Relaxed structures from a DFT study of TiCl3 adsorbed on Si-terminated C54-TiSi2(111)

They can include metastable forms and reference structures, such as a clean host or a free molecule. Learned potentials proposed many of the starting structures, and made any amorphous part.

A slab (Cl3Si48Ti25), relaxed in rev-vdW-DF2 with the first 30 atoms held:
76
Lattice="11.8869 0 0 -3.2621 11.4608 0 0 0 22.5" pbc="T T F"
Si 0.07 2.651 6
Si 6.014 2.651 6
Si 2.945 6.471 6
Si 8.889 6.471 6
Si -0.123 10.292 6
Si 5.82 10.292 6
Si 3.042 1.896 6.934
Si 8.986 1.896 6.934
Si -0.026 5.716 6.934
Si 5.917 5.716 6.934
Si 2.849 9.536 6.934
Si 8.792 9.536 6.934
Ti 5.072 0.384 7.256
Ti 11.016 0.384 7.256
Ti 2.004 4.204 7.256
Ti 7.947 4.204 7.256
Ti -1.065 8.024 7.256
Ti 4.879 8.024 7.256
Ti -0.968 3.448 8.19
Ti 4.975 3.448 8.19
Ti 1.907 7.269 8.19
Ti 7.85 7.269 8.19
Ti -1.162 11.089 8.19
Ti 4.782 11.089 8.19
Si 1.062 1.936 8.512
Si 7.005 1.936 8.512
Si 3.937 5.757 8.512
Si 9.88 5.757 8.512
Si 0.868 9.577 8.512
Si 6.812 9.577 8.512
Si 6.855 5.025 9.444
Si -2.127 8.861 9.448
Si 3.991 1.207 9.461
Si 9.944 1.218 9.461
Si 0.927 5.035 9.467
Si 3.783 8.863 9.453
Si 2.917 3.446 9.733
Si 8.863 3.464 9.732
Si 5.768 7.293 9.727
Si 2.732 11.108 9.742
Si 8.671 11.095 9.721
Si -0.136 7.282 9.751
Si -0.055 2.717 10.547
Si 2.835 6.531 10.523
Si 8.787 6.536 10.546
Si -0.23 10.335 10.529
Si 5.679 10.342 10.528
Si 5.882 2.69 10.552
Ti 7.724 8.839 11.044
Ti 1.981 1.175 11.144
Ti 4.879 5.009 11.132
Ti 7.943 1.194 11.16
Ti -1.08 5.027 11.195
Ti 1.811 8.82 11.16
Ti 4.917 0.433 11.899
Ti 10.911 0.477 11.879
Ti 7.823 4.239 11.899
Ti 1.863 4.27 11.896
Ti -1.256 8.057 11.902
Ti 4.823 8.077 12.043
Si 6.857 6.546 12.112
Si 3.818 2.75 12.258
Si 9.779 2.746 12.265
Si 0.73 6.578 12.292
Si -2.368 10.334 12.277
Si 3.613 10.378 12.303
Si 0.228 2.608 12.911
Si 6.15 2.609 12.915
Si 3.053 6.423 12.864
Si -0.032 10.235 12.885
Si 5.911 10.401 12.892
Si 9.06 6.35 13.132
Ti 7.67 8.553 13.862
Cl 5.58 7.757 14.637
Cl 8.751 9.993 15.244
Cl 8.798 6.532 15.33

A slab (Cl3Si48Ti25), relaxed in rev-vdW-DF2 with the first 30 atoms held:
76
Lattice="11.8869 0 0 -3.2621 11.4608 0 0 0 22.5" pbc="T T F"
Si 0.07 2.651 6
Si 6.014 2.651 6
Si 2.945 6.471 6
Si 8.889 6.471 6
Si -0.123 10.292 6
Si 5.82 10.292 6
Si 3.042 1.896 6.934
Si 8.986 1.896 6.934
Si -0.026 5.716 6.934
Si 5.917 5.716 6.934
Si 2.849 9.536 6.934
Si 8.792 9.536 6.934
Ti 5.072 0.384 7.256
Ti 11.016 0.384 7.256
Ti 2.004 4.204 7.256
Ti 7.947 4.204 7.256
Ti -1.065 8.024 7.256
Ti 4.879 8.024 7.256
Ti -0.968 3.448 8.19
Ti 4.975 3.448 8.19
Ti 1.907 7.269 8.19
Ti 7.85 7.269 8.19
Ti -1.162 11.089 8.19
Ti 4.782 11.089 8.19
Si 1.062 1.936 8.512
Si 7.005 1.936 8.512
Si 3.937 5.757 8.512
Si 9.88 5.757 8.512
Si 0.868 9.577 8.512
Si 6.812 9.577 8.512
Si 4.004 1.223 9.447
Si 9.915 1.234 9.448
Si 0.915 5.035 9.461
Si 6.869 5.03 9.458
Si -2.136 8.876 9.471
Si 3.79 8.851 9.45
Si 2.918 3.461 9.726
Si 8.864 3.469 9.734
Si 5.773 7.267 9.705
Si 2.735 11.103 9.728
Si 8.612 11.125 9.695
Si -0.148 7.29 9.774
Si -0.058 2.697 10.539
Si 8.778 6.541 10.516
Si 5.678 10.333 10.521
Si -0.163 10.387 10.51
Si 5.897 2.699 10.553
Si 2.82 6.516 10.551
Ti 2.001 1.201 11.119
Ti 7.941 1.171 11.15
Ti 4.868 5.009 11.131
Ti 1.802 8.82 11.146
Ti 7.708 8.813 11.082
Ti -1.085 5.01 11.169
Ti 4.946 0.472 11.878
Ti 7.795 4.232 11.901
Ti 1.886 4.274 11.89
Ti 4.722 8.072 11.878
Ti 10.92 0.396 12.027
Si -2.224 10.359 11.998
Ti -1.196 8.076 12.052
Si 6.737 6.581 12.183
Si 9.769 2.725 12.261
Si 3.818 2.757 12.26
Si 0.776 6.545 12.262
Si 3.574 10.369 12.283
Si 6.143 2.606 12.927
Si 0.204 2.668 12.889
Si 9.03 6.285 12.878
Si 3.107 6.409 12.918
Si 5.877 10.235 12.864
Si 0.051 10.298 12.874
Ti 8.171 8.781 13.87
Cl 8.571 11.076 14.511
Cl -1.506 8.265 14.705
Cl 6.8 7.882 15.402

A slab (Cl3Si48Ti25), relaxed in rev-vdW-DF2 with the first 30 atoms held:
76
Lattice="11.8869 0 0 -3.2621 11.4608 0 0 0 22.5" pbc="T T F"
Si 0.07 2.651 6
Si 6.014 2.651 6
Si 2.945 6.471 6
Si 8.889 6.471 6
Si -0.123 10.292 6
Si 5.82 10.292 6
Si 3.042 1.896 6.934
Si 8.986 1.896 6.934
Si -0.026 5.716 6.934
Si 5.917 5.716 6.934
Si 2.849 9.536 6.934
Si 8.792 9.536 6.934
Ti 5.072 0.384 7.256
Ti 11.016 0.384 7.256
Ti 2.004 4.204 7.256
Ti 7.947 4.204 7.256
Ti -1.065 8.024 7.256
Ti 4.879 8.024 7.256
Ti -0.968 3.448 8.19
Ti 4.975 3.448 8.19
Ti 1.907 7.269 8.19
Ti 7.85 7.269 8.19
Ti -1.162 11.089 8.19
Ti 4.782 11.089 8.19
Si 1.062 1.936 8.512
Si 7.005 1.936 8.512
Si 3.937 5.757 8.512
Si 9.88 5.757 8.512
Si 0.868 9.577 8.512
Si 6.812 9.577 8.512
Si 3.993 1.216 9.447
Si 9.943 1.212 9.455
Si 0.923 5.032 9.459
Si 6.87 5.035 9.459
Si -2.151 8.843 9.456
Si 3.809 8.846 9.456
Si 2.917 3.458 9.73
Si 8.863 3.454 9.737
Si -0.154 7.273 9.735
Si 5.803 7.278 9.739
Si 2.727 11.082 9.737
Si 8.674 11.093 9.735
Si -0.06 2.704 10.538
Si 5.9 2.708 10.541
Si 2.831 6.511 10.536
Si 8.762 6.522 10.54
Si -0.248 10.344 10.545
Si 5.713 10.339 10.521
Ti 1.98 1.188 11.123
Ti 7.943 1.174 11.114
Ti -1.079 5.007 11.133
Ti 4.865 5.001 11.133
Ti 1.795 8.807 11.092
Ti 7.743 8.829 11.146
Ti 4.936 0.447 11.902
Ti 10.871 0.456 11.891
Ti 1.856 4.273 11.899
Ti 7.785 4.256 11.905
Ti -1.21 8.098 11.905
Ti 4.734 8.098 11.893
Si 3.805 2.75 12.221
Si 9.743 2.748 12.275
Si 0.734 6.577 12.264
Si 6.679 6.57 12.267
Si -2.308 10.41 12.268
Si 3.556 10.374 12.324
Si 6.167 2.544 12.914
Si 0.2 2.61 12.897
Si 9.013 6.427 12.899
Si 3.059 6.465 12.899
Si 0.029 10.245 12.897
Si 5.904 10.289 12.879
Ti 5.281 0.057 14.681
Cl 7.136 1.067 15.422
Cl 2.097 9.408 15.37
Cl 3.546 1.091 15.594

A slab (Cl3Si48Ti25), relaxed in rev-vdW-DF2 with the first 30 atoms held:
76
Lattice="11.8869 0 0 -3.2621 11.4608 0 0 0 22.5" pbc="T T F"
Si 0.07 2.651 6
Si 6.014 2.651 6
Si 2.945 6.471 6
Si 8.889 6.471 6
Si -0.123 10.292 6
Si 5.82 10.292 6
Si 3.042 1.896 6.934
Si 8.986 1.896 6.934
Si -0.026 5.716 6.934
Si 5.917 5.716 6.934
Si 2.849 9.536 6.934
Si 8.792 9.536 6.934
Ti 5.072 0.384 7.256
Ti 11.016 0.384 7.256
Ti 2.004 4.204 7.256
Ti 7.947 4.204 7.256
Ti -1.065 8.024 7.256
Ti 4.879 8.024 7.256
Ti -0.968 3.448 8.19
Ti 4.975 3.448 8.19
Ti 1.907 7.269 8.19
Ti 7.85 7.269 8.19
Ti -1.162 11.089 8.19
Ti 4.782 11.089 8.19
Si 1.062 1.936 8.512
Si 7.005 1.936 8.512
Si 3.937 5.757 8.512
Si 9.88 5.757 8.512
Si 0.868 9.577 8.512
Si 6.812 9.577 8.512
Si 0.942 5.047 9.449
Si 3.796 8.857 9.448
Si 3.995 1.211 9.457
Si 9.924 1.214 9.457
Si 6.844 5.047 9.453
Si -2.164 8.869 9.453
Si 2.925 3.458 9.742
Si 8.824 3.467 9.723
Si -0.192 7.292 9.707
Si 2.726 11.097 9.726
Si 8.665 11.109 9.742
Si 5.801 7.293 9.752
Si -0.025 2.7 10.539
Si 5.895 2.706 10.521
Si 2.876 6.542 10.536
Si 8.735 6.491 10.48
Si -0.252 10.336 10.535
Si 5.695 10.338 10.552
Ti 7.934 1.196 11.136
Ti -1.084 4.995 11.057
Ti 4.86 4.985 11.132
Ti 1.797 8.832 11.13
Ti 1.998 1.187 11.153
Ti 7.748 8.812 11.17
Ti 10.879 0.428 11.914
Ti 4.942 0.464 11.882
Ti 1.859 4.25 11.904
Ti 4.685 8.103 11.888
Ti 7.844 4.284 12.019
Ti -1.142 8.078 12.013
Si 9.839 2.746 12.121
Si 0.795 6.51 12.085
Si 3.8 2.745 12.282
Si -2.314 10.387 12.274
Si 3.609 10.406 12.267
Si 6.537 6.544 12.352
Si 8.791 6.683 12.806
Si 0.221 2.585 12.939
Si 6.122 2.607 12.865
Si 3.081 6.403 12.914
Si 0.013 10.32 12.884
Si 5.937 10.255 12.915
Ti -1.225 5.098 13.866
Cl -0.538 7.328 14.514
Cl 8.646 4.092 14.595
Cl 0.001 4.268 15.617
